Relaxed structures: In0.9375Al0.0625As0.875Sb0.125/In0.5Al0.5As0.9375Sb0.0625 on GaSb(001)

Each layer is strained to the substrate's lattice, and an alloy is one quasirandom cell.

A superlattice of the two layers (Al11As45In37Sb3), relaxed in r2SCAN:
96
Lattice="8.6394 0 0 0 8.6394 0 0 0 35.3672" pbc="T T T"
In 0.031 8.614 0.772
In 4.287 8.598 0.837
In 0.021 4.347 0.888
In 4.301 4.363 0.885
As 6.496 8.608 2.263
As 2.17 4.333 2.43
As 6.471 4.348 2.382
As 2.142 8.627 2.356
In 6.47 2.107 3.801
In 2.169 2.134 3.886
In 2.175 6.508 3.922
In 6.464 6.532 3.87
As 8.609 2.137 5.34
As 4.35 2.031 5.381
As 8.617 6.506 5.376
As 4.341 6.604 5.449
In 4.399 4.29 6.774
In 8.538 4.314 6.818
Al 4.333 0.028 6.856
In 8.634 0.01 6.904
As 2.287 0.039 8.284
As 6.359 0.027 8.293
Sb 2.167 4.304 8.402
As 6.45 4.295 8.397
In 6.377 6.512 9.822
In 6.454 2.125 9.914
In 2.282 6.617 9.913
In 2.18 2.042 10.004
As 4.343 2.131 11.496
As 8.614 2.097 11.464
As 4.356 6.506 11.502
Sb 8.622 6.531 11.463
In 4.353 0.006 13.044
In 8.638 4.223 13.017
In 4.324 4.311 12.979
In 8.608 0.087 13.155
As 2.172 4.296 14.506
As 6.469 4.288 14.526
As 2.199 0.02 14.574
As 6.44 0.03 14.646
In 2.179 6.455 16.029
In 2.207 2.182 16.081
In 6.431 2.198 16.142
In 6.459 6.442 16.054
As 0.008 6.476 17.511
As 0.024 2.162 17.561
As 4.311 6.369 17.597
As 4.292 2.262 17.694
In 0.029 4.34 19.038
Al 4.298 4.348 19.032
In 0.027 8.618 19.039
In 4.297 8.604 19.054
As 6.373 4.329 20.386
As 2.274 4.424 20.479
As 6.487 8.633 20.512
As 2.155 8.537 20.6
In 2.184 2.197 21.945
In 6.449 2.201 21.943
Al 2.191 6.443 21.937
In 6.444 6.44 21.963
As 0.114 6.361 23.308
As 8.636 2.264 23.424
As 4.198 6.476 23.413
As 4.316 2.158 23.489
Al 0.037 4.348 24.748
Al 4.284 4.326 24.719
Al 4.283 8.629 24.728
In 0.04 8.597 24.765
As 6.457 4.412 25.965
As 2.183 4.3 26.087
As 6.347 8.55 26.08
As 2.298 0.018 26.201
Al 2.297 6.445 27.397
Al 6.328 6.444 27.38
Al 2.204 2.194 27.485
In 6.436 2.197 27.472
Sb 8.629 6.487 28.701
As 0.111 2.159 28.81
As 4.315 6.359 28.837
As 4.206 2.269 28.946
Al 4.285 4.342 30.322
In 4.284 8.606 30.303
In 0.045 0.051 30.375
In 0.04 4.275 30.361
As 6.37 4.303 31.681
As 6.466 0.021 31.782
As 2.275 4.423 31.802
As 2.182 8.542 31.908
Al 2.179 6.451 33.25
In 6.473 6.451 33.22
In 2.2 2.194 33.261
In 6.434 2.193 33.262
As 0.103 6.44 34.624
As 0 2.198 34.716
As 4.225 6.465 34.652
As 4.315 2.175 34.801
